Relaxed structures: Pnma Ru4Si3(001) on P-6m2 TaN(11-20)

3 cells of Ru4Si3(001) on 4 of TaN(11-20), with [100] along [1-100]; the film is strained by −1.9% and −4.2% in the plane and +3.6% along its normal. The learned potential PET-MAD placed the film on the substrate, for up to three pairs of terminations. DFT then relaxed up to 6 Å on each side of the interface, with the rest of the substrate held and the rest of the film rigid, and the same atoms of each slab alone.

The interface (32 N, 48 Ru, 36 Si and 32 Ta atoms), relaxed in r2SCAN+rVV10:
148
Lattice="0 5.0758 0 -11.5231 0 0 0 0 43.2" pbc="T T F"
Ta -11.519 2.41 7.441
Ta -8.638 2.41 7.441
Ta -5.757 2.41 7.441
Ta -2.876 2.41 7.441
N -10.078 0.935 7.485
N -7.197 0.935 7.485
N -4.316 0.935 7.485
N -1.435 0.935 7.485
Ta -11.518 0.008 8.765
Ta -8.637 0.008 8.765
Ta -5.756 0.008 8.765
Ta -2.876 0.008 8.765
N -10.081 3.382 8.789
N -7.2 3.382 8.789
N -4.32 3.382 8.789
N -1.439 3.382 8.789
N -10.083 0.844 10.298
N -7.202 0.844 10.298
N -4.322 0.844 10.298
N -1.441 0.844 10.298
Ta -11.52 2.537 10.281
Ta -8.64 2.537 10.281
Ta -5.759 2.537 10.281
Ta -2.878 2.537 10.281
Ta -11.521 0 11.733
Ta -8.641 0 11.733
Ta -5.76 0 11.733
Ta -2.879 0 11.733
N -10.083 3.395 11.738
N -7.203 3.395 11.738
N -4.322 3.395 11.738
N -1.441 3.395 11.738
N -7.209 0.849 13.201
N -4.32 0.844 13.189
N -1.432 0.849 13.201
N -10.082 0.853 13.215
Ta -11.518 2.544 13.221
Ta -8.646 2.544 13.221
Ta -5.764 2.535 13.201
Ta -2.876 2.535 13.201
N -4.321 3.363 14.645
Ta -5.767 5.065 14.634
Ta -2.873 5.065 14.634
Ta -11.517 0.012 14.695
Ta -8.646 0.012 14.695
N -10.082 3.39 14.694
N -7.209 3.375 14.67
N -1.432 3.375 14.67
N -4.32 0.85 16.109
Ta -5.757 2.517 16.124
Ta -2.884 2.518 16.124
N -10.082 0.875 16.193
N -7.21 0.86 16.153
N -1.431 0.86 16.153
Ta -11.519 2.56 16.179
Ta -8.645 2.56 16.179
N -4.32 3.41 17.425
N -7.16 3.429 17.468
N -1.481 3.429 17.468
N -10.082 3.516 17.508
Ta -5.734 4.986 17.491
Ta -2.907 4.986 17.491
Ta -8.616 5.072 17.686
Ta -0.024 5.072 17.686
Si -6.741 3.097 19.224
Si -1.9 3.096 19.224
Si -10.082 3.325 19.338
Ru -4.32 3.367 19.54
Ru -6.135 0.9 19.699
Ru -2.507 0.9 19.699
Ru -10.082 0.989 19.754
Ru -8.23 4.334 20.48
Ru -0.412 4.334 20.48
Si -8.094 1.608 21.074
Si -0.547 1.608 21.074
Si -4.321 1.336 21.16
Ru -10.082 2.726 21.845
Ru -6.161 2.813 21.759
Ru -2.48 2.813 21.759
Ru -10.082 0.209 22.366
Ru -6.246 0.24 22.353
Ru -2.395 0.24 22.353
Si -8.168 4.052 22.988
Si -4.321 4.097 22.988
Si -0.473 4.052 22.988
Ru -8.14 1.767 23.604
Ru -4.321 1.782 23.62
Ru -0.501 1.767 23.604
Ru -10.082 3.592 24.627
Ru -6.247 3.605 24.602
Ru -2.394 3.605 24.602
Si -10.082 1.01 24.687
Si -6.229 0.997 24.716
Si -2.412 0.997 24.716
Si -8.162 2.799 25.866
Si -4.321 2.799 25.866
Si -0.48 2.799 25.866
Ru -8.162 0.147 26.019
Ru -4.321 0.147 26.019
Ru -0.48 0.147 26.019
Ru -10.082 1.943 27.01
Ru -6.241 1.943 27.01
Ru -2.4 1.943 27.01
Si -10.082 4.367 27.163
Si -6.241 4.367 27.163
Si -2.4 4.367 27.163
Si -8.162 1.065 28.324
Si -4.321 1.065 28.324
Si -0.48 1.065 28.324
Ru -8.162 3.53 28.434
Ru -4.321 3.53 28.434
Ru -0.48 3.53 28.434
Ru -10.083 0.295 29.409
Ru -6.242 0.295 29.409
Ru -2.401 0.295 29.409
Si -10.082 3.008 29.938
Si -6.241 3.008 29.938
Si -2.4 3.008 29.938
Ru -8.162 1.829 30.72
Ru -4.321 1.829 30.72
Ru -0.48 1.829 30.72
Ru -8.161 4.374 31.166
Ru -4.32 4.374 31.166
Ru -0.479 4.374 31.166
Si -10.081 0.451 32.001
Si -6.24 0.451 32.001
Si -2.399 0.451 32.001
Ru -10.082 2.832 32.443
Ru -6.241 2.832 32.443
Ru -2.4 2.832 32.443
Ru -8.163 1.022 33.406
Ru -4.322 1.022 33.406
Ru -0.481 1.022 33.406
Si -8.162 3.597 33.542
Si -4.321 3.597 33.542
Si -0.48 3.597 33.542
Si -10.084 1.85 34.76
Si -6.243 1.85 34.76
Si -2.402 1.85 34.76
Ru -10.082 4.485 34.756
Ru -6.241 4.485 34.756
Ru -2.4 4.485 34.756
Ru -8.163 2.731 35.82
Ru -4.322 2.731 35.82
Ru -0.481 2.731 35.82
Si -8.16 0.316 35.859
Si -4.319 0.316 35.859
Si -0.478 0.316 35.859

The strained slab of Pnma Ru4Si3(001) alone (48 Ru and 36 Si atoms), relaxed in r2SCAN+rVV10:
84
Lattice="0 5.0758 0 -11.5231 0 0 0 0 30.24" pbc="T T F"
Si -10.083 3.414 6.942
Si -6.242 3.414 6.942
Si -2.401 3.414 6.942
Ru -10.083 0.99 7.118
Ru -6.242 0.99 7.118
Ru -2.401 0.99 7.118
Ru -8.162 4.209 7.942
Ru -4.321 4.209 7.942
Ru -0.48 4.209 7.942
Si -8.162 1.494 8.461
Si -4.321 1.494 8.461
Si -0.48 1.494 8.461
Ru -10.083 2.68 9.294
Ru -6.242 2.68 9.294
Ru -2.401 2.68 9.294
Ru -10.083 0.145 9.742
Ru -6.242 0.145 9.742
Ru -2.401 0.145 9.742
Si -8.162 4.007 10.427
Si -4.321 4.007 10.427
Si -0.48 4.007 10.427
Ru -8.162 1.676 11.014
Ru -4.321 1.676 11.014
Ru -0.48 1.676 11.014
Ru -10.083 3.524 12.013
Ru -6.242 3.524 12.013
Ru -2.401 3.524 12.013
Si -10.083 0.921 12.114
Si -6.242 0.921 12.114
Si -2.401 0.921 12.114
Si -8.162 2.716 13.276
Si -4.321 2.716 13.276
Si -0.48 2.716 13.276
Ru -8.162 0.064 13.429
Ru -4.321 0.064 13.429
Ru -0.48 0.064 13.429
Ru -10.083 1.86 14.42
Ru -6.242 1.86 14.42
Ru -2.401 1.86 14.42
Si -10.083 4.284 14.573
Si -6.242 4.284 14.573
Si -2.401 4.284 14.573
Si -8.163 0.982 15.734
Si -4.322 0.982 15.734
Si -0.481 0.982 15.734
Ru -8.163 3.447 15.844
Ru -4.322 3.447 15.844
Ru -0.481 3.447 15.844
Ru -10.084 0.212 16.819
Ru -6.243 0.212 16.819
Ru -2.402 0.212 16.819
Si -10.083 2.925 17.348
Si -6.242 2.925 17.348
Si -2.401 2.925 17.348
Ru -8.163 1.746 18.13
Ru -4.322 1.746 18.13
Ru -0.481 1.746 18.13
Ru -8.162 4.291 18.576
Ru -4.321 4.291 18.576
Ru -0.48 4.291 18.576
Si -10.082 0.367 19.411
Si -6.241 0.367 19.411
Si -2.4 0.367 19.411
Ru -10.083 2.749 19.853
Ru -6.242 2.749 19.853
Ru -2.401 2.749 19.853
Ru -8.164 0.939 20.815
Ru -4.323 0.939 20.815
Ru -0.482 0.939 20.815
Si -8.162 3.514 20.951
Si -4.321 3.514 20.951
Si -0.48 3.514 20.951
Si -10.085 1.767 22.17
Si -6.244 1.767 22.17
Si -2.403 1.767 22.17
Ru -10.083 4.402 22.165
Ru -6.242 4.402 22.165
Ru -2.401 4.402 22.165
Ru -8.164 2.648 23.23
Ru -4.323 2.648 23.23
Ru -0.482 2.648 23.23
Si -8.161 0.232 23.269
Si -4.319 0.232 23.269
Si -0.478 0.232 23.269

The interface (32 N, 48 Ru, 36 Si and 32 Ta atoms), relaxed in r2SCAN+rVV10:
148
Lattice="0 5.0758 0 -11.5231 0 0 0 0 43.2" pbc="T T F"
N -10.078 0.935 7.441
N -7.197 0.935 7.441
N -4.316 0.935 7.441
N -1.435 0.935 7.441
Ta -11.519 2.41 7.397
Ta -8.638 2.41 7.397
Ta -5.757 2.41 7.397
Ta -2.876 2.41 7.397
Ta -11.518 0.008 8.722
Ta -8.637 0.008 8.722
Ta -5.756 0.008 8.722
Ta -2.876 0.008 8.722
N -10.081 3.382 8.745
N -7.2 3.382 8.745
N -4.32 3.382 8.745
N -1.439 3.382 8.745
Ta -11.52 2.537 10.238
Ta -8.64 2.537 10.238
Ta -5.759 2.537 10.238
Ta -2.878 2.537 10.238
N -10.083 0.844 10.254
N -7.202 0.844 10.254
N -4.322 0.844 10.254
N -1.441 0.844 10.254
Ta -11.521 0 11.69
Ta -8.641 0 11.69
Ta -5.76 0 11.69
Ta -2.879 0 11.69
N -10.083 3.395 11.694
N -7.203 3.395 11.694
N -4.322 3.395 11.694
N -1.441 3.395 11.694
N -4.321 0.854 13.145
N -10.082 0.854 13.175
N -7.211 0.854 13.161
N -1.43 0.854 13.161
Ta -11.519 2.546 13.18
Ta -8.646 2.546 13.18
Ta -5.765 2.543 13.155
Ta -2.876 2.543 13.155
Ta -11.52 0.013 14.65
Ta -8.644 0.013 14.649
Ta -5.765 0.009 14.593
Ta -2.876 0.009 14.593
N -10.082 3.386 14.649
N -7.21 3.385 14.628
N -4.321 3.387 14.58
N -1.431 3.385 14.628
N -4.321 0.878 16.049
N -7.213 0.869 16.12
N -1.429 0.869 16.12
Ta -5.753 2.548 16.099
Ta -2.889 2.548 16.1
N -10.083 0.874 16.154
Ta -8.637 2.56 16.153
Ta -0.004 2.561 16.153
N -4.322 3.467 17.303
N -10.082 3.525 17.4
N -7.133 3.478 17.412
N -1.508 3.479 17.411
Ta -5.722 4.999 17.445
Ta -2.92 4.999 17.446
Ta -8.615 5.04 17.624
Ta -0.026 5.041 17.625
Ru -10.082 3.011 19.368
Ru -6.386 2.988 19.352
Ru -2.244 2.987 19.355
Si -10.08 0.698 19.604
Si -6.429 0.668 19.643
Si -2.205 0.667 19.642
Ru -4.317 4.826 20.29
Si -4.316 2.281 20.498
Ru -8.252 4.742 20.604
Ru -0.382 4.743 20.61
Si -8.192 2.25 20.677
Si -0.442 2.247 20.683
Si -6.22 4.001 21.786
Si -2.415 3.999 21.786
Ru -10.077 1.412 21.942
Ru -6.206 1.391 21.869
Ru -2.429 1.391 21.869
Si -10.078 3.958 21.997
Ru -4.317 3.241 22.843
Ru -8.112 3.193 22.947
Ru -0.521 3.191 22.949
Si -8.134 0.858 23.456
Si -4.317 0.941 23.496
Si -0.498 0.855 23.452
Ru -10.078 4.784 24.235
Ru -6.214 4.777 24.195
Ru -2.419 4.777 24.195
Ru -10.079 2.241 24.69
Ru -6.238 2.241 24.69
Ru -2.397 2.241 24.69
Si -8.158 3.419 25.473
Si -4.316 3.419 25.473
Si -0.475 3.419 25.473
Ru -8.158 0.707 26.002
Ru -4.317 0.707 26.002
Ru -0.476 0.707 26.002
Ru -10.078 3.942 26.976
Ru -6.237 3.942 26.976
Ru -2.396 3.942 26.976
Si -10.079 1.475 27.088
Si -6.238 1.475 27.088
Si -2.397 1.475 27.088
Si -8.158 4.779 28.248
Si -4.317 4.779 28.248
Si -0.476 4.779 28.248
Ru -8.158 2.355 28.401
Ru -4.317 2.355 28.401
Ru -0.476 2.355 28.401
Ru -10.079 0.559 29.392
Ru -6.238 0.559 29.392
Ru -2.397 0.559 29.392
Si -10.078 3.211 29.545
Si -6.237 3.211 29.545
Si -2.396 3.211 29.545
Si -8.158 1.438 30.706
Si -4.317 1.438 30.706
Si -0.476 1.438 30.706
Ru -8.158 4.048 30.816
Ru -4.317 4.048 30.816
Ru -0.476 4.048 30.816
Ru -10.079 2.203 31.789
Ru -6.238 2.203 31.789
Ru -2.397 2.203 31.789
Si -10.077 4.545 32.357
Si -6.236 4.545 32.357
Si -2.395 4.545 32.357
Ru -8.158 0.685 33.068
Ru -4.317 0.685 33.068
Ru -0.476 0.685 33.068
Ru -8.156 3.22 33.501
Ru -4.315 3.22 33.501
Ru -0.474 3.22 33.501
Si -10.075 2.039 34.369
Si -6.234 2.039 34.369
Si -2.393 2.039 34.369
Ru -10.077 4.733 34.854
Ru -6.236 4.733 34.854
Ru -2.395 4.733 34.854
Ru -8.155 1.538 35.705
Ru -4.314 1.538 35.705
Ru -0.473 1.538 35.705
Si -8.157 3.949 35.872
Si -4.316 3.949 35.872
Si -0.475 3.949 35.872

The strained slab of Pnma Ru4Si3(001) alone (48 Ru and 36 Si atoms), relaxed in r2SCAN+rVV10:
84
Lattice="0 5.0758 0 -11.5231 0 0 0 0 30.24" pbc="T T F"
Si -10.083 0.794 6.899
Si -6.242 0.794 6.898
Si -2.401 0.794 6.899
Ru -10.083 3.22 6.98
Ru -6.243 3.221 6.979
Ru -2.4 3.22 6.981
Ru -8.162 4.941 7.932
Ru -4.322 4.94 7.931
Ru -0.48 4.941 7.932
Si -8.162 2.326 8.045
Si -4.322 2.326 8.044
Si -0.48 2.326 8.045
Si -10.083 4.105 9.269
Si -6.242 4.104 9.269
Si -2.401 4.105 9.269
Ru -10.083 1.497 9.359
Ru -6.242 1.497 9.359
Ru -2.401 1.497 9.359
Ru -8.163 3.344 10.332
Ru -4.322 3.344 10.332
Ru -0.481 3.344 10.332
Si -8.162 0.994 10.866
Si -4.322 0.994 10.866
Si -0.481 0.994 10.866
Ru -10.083 4.887 11.64
Ru -6.242 4.887 11.64
Ru -2.401 4.887 11.64
Ru -10.083 2.349 12.104
Ru -6.242 2.349 12.104
Ru -2.401 2.349 12.104
Si -8.162 3.528 12.887
Si -4.321 3.528 12.887
Si -0.48 3.528 12.887
Ru -8.163 0.815 13.415
Ru -4.322 0.815 13.415
Ru -0.481 0.815 13.415
Ru -10.083 4.05 14.39
Ru -6.242 4.05 14.39
Ru -2.401 4.05 14.39
Si -10.083 1.584 14.502
Si -6.242 1.584 14.502
Si -2.401 1.584 14.502
Si -8.162 4.887 15.662
Si -4.321 4.887 15.662
Si -0.48 4.887 15.662
Ru -8.162 2.463 15.814
Ru -4.321 2.463 15.814
Ru -0.48 2.463 15.814
Ru -10.083 0.667 16.805
Ru -6.242 0.667 16.805
Ru -2.401 0.667 16.805
Si -10.083 3.319 16.959
Si -6.242 3.319 16.959
Si -2.401 3.319 16.959
Si -8.163 1.546 18.12
Si -4.322 1.546 18.12
Si -0.481 1.546 18.12
Ru -8.163 4.156 18.23
Ru -4.322 4.156 18.23
Ru -0.481 4.156 18.23
Ru -10.084 2.311 19.203
Ru -6.243 2.311 19.203
Ru -2.402 2.311 19.203
Si -10.081 4.653 19.771
Si -6.24 4.653 19.771
Si -2.399 4.653 19.771
Ru -8.162 0.794 20.482
Ru -4.322 0.794 20.482
Ru -0.48 0.794 20.482
Ru -8.161 3.328 20.915
Ru -4.32 3.328 20.915
Ru -0.479 3.328 20.915
Si -10.08 2.147 21.782
Si -6.239 2.147 21.782
Si -2.398 2.147 21.782
Ru -10.081 4.841 22.268
Ru -6.24 4.841 22.268
Ru -2.399 4.841 22.268
Ru -8.16 1.646 23.119
Ru -4.319 1.646 23.119
Ru -0.478 1.646 23.119
Si -8.162 4.057 23.285
Si -4.321 4.057 23.285
Si -0.48 4.057 23.285

The interface (32 N, 48 Ru, 36 Si and 32 Ta atoms), relaxed in r2SCAN+rVV10:
148
Lattice="0 5.0758 0 -11.5231 0 0 0 0 43.2" pbc="T T F"
Ta -11.519 2.41 7.417
Ta -8.638 2.41 7.417
Ta -5.757 2.41 7.417
Ta -2.876 2.41 7.417
N -10.078 0.935 7.461
N -7.197 0.935 7.461
N -4.316 0.935 7.461
N -1.435 0.935 7.461
Ta -11.518 0.008 8.742
Ta -8.637 0.008 8.742
Ta -5.756 0.008 8.742
Ta -2.876 0.008 8.742
N -10.081 3.382 8.765
N -7.2 3.382 8.765
N -4.32 3.382 8.765
N -1.439 3.382 8.765
N -10.083 0.844 10.274
N -7.202 0.844 10.274
N -4.322 0.844 10.274
N -1.441 0.844 10.274
Ta -11.52 2.537 10.258
Ta -8.64 2.537 10.258
Ta -5.759 2.537 10.258
Ta -2.878 2.537 10.258
Ta -11.521 0 11.71
Ta -8.641 0 11.71
Ta -5.76 0 11.71
Ta -2.879 0 11.71
N -10.083 3.395 11.714
N -7.203 3.395 11.714
N -4.322 3.395 11.714
N -1.441 3.395 11.714
N -1.439 0.848 13.198
N -10.093 0.851 13.18
N -7.201 0.854 13.163
N -4.308 0.851 13.18
Ta -8.645 2.543 13.173
Ta -5.756 2.543 13.173
Ta -2.875 2.54 13.2
Ta -0.004 2.54 13.2
Ta -8.647 0.012 14.611
Ta -5.754 0.012 14.611
N -10.092 3.378 14.645
N -7.201 3.394 14.588
N -4.31 3.378 14.645
Ta -2.875 0.002 14.673
Ta -0.003 0.001 14.673
N -1.439 3.374 14.674
N -10.1 0.857 16.134
N -7.2 0.903 16.058
N -4.301 0.857 16.134
Ta -8.633 2.554 16.111
Ta -5.768 2.555 16.111
N -1.439 0.843 16.188
Ta -11.52 2.541 16.176
Ta -2.881 2.541 16.177
N -7.2 3.524 17.246
N -10.018 3.462 17.402
N -4.382 3.463 17.402
N -1.439 3.482 17.436
Ta -8.595 5.015 17.464
Ta -5.805 5.015 17.464
Ta -11.488 5.008 17.651
Ta -2.913 5.01 17.652
Ru -9.346 2.645 19.219
Ru -5.048 2.644 19.218
Ru -1.437 2.7 19.342
Si -7.197 1.625 19.549
Si -9.394 0.24 19.714
Si -5 0.24 19.714
Si -1.436 0.36 19.717
Ru -7.197 4.379 20.453
Si -11.069 1.984 20.709
Si -3.325 1.984 20.711
Ru -11.146 4.365 20.817
Ru -3.249 4.366 20.818
Ru -9.089 1.109 21.797
Ru -5.305 1.109 21.797
Ru -1.435 1.152 21.909
Si -9.054 3.583 21.878
Si -5.34 3.582 21.878
Si -1.435 3.548 22.154
Si -10.992 0.307 23.145
Si -7.197 0.34 23.11
Si -3.401 0.307 23.145
Ru -10.979 2.771 23.23
Ru -7.197 2.804 23.199
Ru -3.414 2.771 23.23
Ru -9.091 4.619 24.208
Ru -5.303 4.619 24.208
Ru -1.435 4.636 24.247
Si -9.104 2.282 24.788
Si -5.289 2.282 24.788
Si -1.435 2.278 24.756
Ru -11.038 1.095 25.517
Ru -7.197 1.095 25.517
Ru -3.356 1.095 25.517
Ru -11.038 3.632 25.972
Ru -7.197 3.632 25.972
Ru -3.356 3.632 25.972
Si -9.117 4.811 26.755
Si -5.276 4.811 26.755
Si -1.435 4.811 26.755
Ru -9.117 2.098 27.284
Ru -5.277 2.098 27.284
Ru -1.435 2.098 27.284
Ru -11.037 0.257 28.258
Ru -7.196 0.257 28.258
Ru -3.355 0.257 28.258
Si -11.038 2.867 28.37
Si -7.197 2.867 28.37
Si -3.356 2.867 28.37
Si -9.117 1.094 29.53
Si -5.276 1.094 29.53
Si -1.435 1.094 29.53
Ru -9.117 3.746 29.683
Ru -5.276 3.746 29.683
Ru -1.435 3.746 29.683
Ru -11.038 1.95 30.674
Ru -7.197 1.95 30.674
Ru -3.356 1.95 30.674
Si -11.038 4.602 30.827
Si -7.197 4.602 30.827
Si -3.356 4.602 30.827
Si -9.117 2.836 31.957
Si -5.276 2.836 31.957
Si -1.435 2.836 31.957
Ru -9.117 0.359 32.082
Ru -5.276 0.359 32.082
Ru -1.435 0.359 32.082
Ru -11.038 3.618 33.058
Ru -7.197 3.618 33.058
Ru -3.356 3.618 33.058
Si -11.036 0.962 33.469
Si -7.195 0.962 33.469
Si -3.354 0.962 33.469
Ru -9.117 2.116 34.323
Ru -5.276 2.116 34.323
Ru -1.435 2.116 34.323
Ru -9.111 4.654 34.821
Ru -5.27 4.654 34.821
Ru -1.429 4.654 34.821
Si -11.034 3.273 35.55
Si -7.193 3.273 35.55
Si -3.352 3.273 35.55
Ru -11.036 0.885 35.842
Ru -7.195 0.885 35.842
Ru -3.354 0.885 35.842

The strained slab of Pnma Ru4Si3(001) alone (48 Ru and 36 Si atoms), relaxed in r2SCAN+rVV10:
84
Lattice="0 5.0758 0 -11.5231 0 0 0 0 30.24" pbc="T T F"
Si -9.112 0.331 6.971
Si -5.271 0.331 6.971
Si -1.43 0.331 6.971
Ru -9.112 2.821 6.985
Ru -5.271 2.821 6.985
Ru -1.43 2.821 6.985
Si -11.033 1.903 7.951
Si -7.192 1.903 7.951
Si -3.351 1.903 7.951
Ru -11.033 4.458 8.185
Ru -7.192 4.458 8.185
Ru -3.351 4.458 8.185
Ru -9.112 1.141 9.273
Ru -5.271 1.141 9.273
Ru -1.43 1.141 9.273
Si -9.112 3.577 9.357
Si -5.271 3.577 9.357
Si -1.43 3.577 9.357
Si -11.033 0.286 10.506
Si -7.192 0.286 10.506
Si -3.351 0.286 10.506
Ru -11.033 2.769 10.659
Ru -7.192 2.769 10.659
Ru -3.351 2.769 10.659
Ru -9.113 4.589 11.621
Ru -5.271 4.589 11.621
Ru -1.43 4.589 11.621
Si -9.112 2.224 12.13
Si -5.271 2.224 12.13
Si -1.43 2.224 12.13
Ru -11.033 1.059 12.905
Ru -7.192 1.059 12.905
Ru -3.351 1.059 12.905
Ru -11.033 3.597 13.361
Ru -7.192 3.597 13.361
Ru -3.351 3.597 13.361
Si -9.112 4.775 14.143
Si -5.271 4.775 14.143
Si -1.43 4.775 14.143
Ru -9.113 2.062 14.672
Ru -5.272 2.062 14.672
Ru -1.431 2.062 14.672
Ru -11.033 0.222 15.646
Ru -7.192 0.222 15.646
Ru -3.35 0.222 15.646
Si -11.033 2.831 15.758
Si -7.192 2.831 15.758
Si -3.351 2.831 15.758
Si -9.112 1.059 16.918
Si -5.271 1.059 16.918
Si -1.43 1.059 16.918
Ru -9.112 3.711 17.071
Ru -5.271 3.711 17.071
Ru -1.43 3.711 17.071
Ru -11.033 1.915 18.062
Ru -7.192 1.915 18.062
Ru -3.351 1.915 18.062
Si -11.033 4.567 18.215
Si -7.192 4.567 18.215
Si -3.351 4.567 18.215
Si -9.112 2.801 19.346
Si -5.271 2.801 19.346
Si -1.43 2.801 19.346
Ru -9.113 0.324 19.47
Ru -5.271 0.324 19.47
Ru -1.43 0.324 19.47
Ru -11.033 3.582 20.447
Ru -7.192 3.582 20.447
Ru -3.351 3.582 20.447
Si -11.031 0.927 20.857
Si -7.19 0.927 20.857
Si -3.349 0.927 20.857
Ru -9.112 2.08 21.711
Ru -5.271 2.08 21.711
Ru -1.43 2.08 21.711
Ru -9.107 4.618 22.209
Ru -5.266 4.618 22.209
Ru -1.425 4.618 22.209
Si -11.03 3.238 22.938
Si -7.189 3.238 22.938
Si -3.348 3.238 22.938
Ru -11.031 0.85 23.23
Ru -7.19 0.85 23.23
Ru -3.349 0.85 23.23
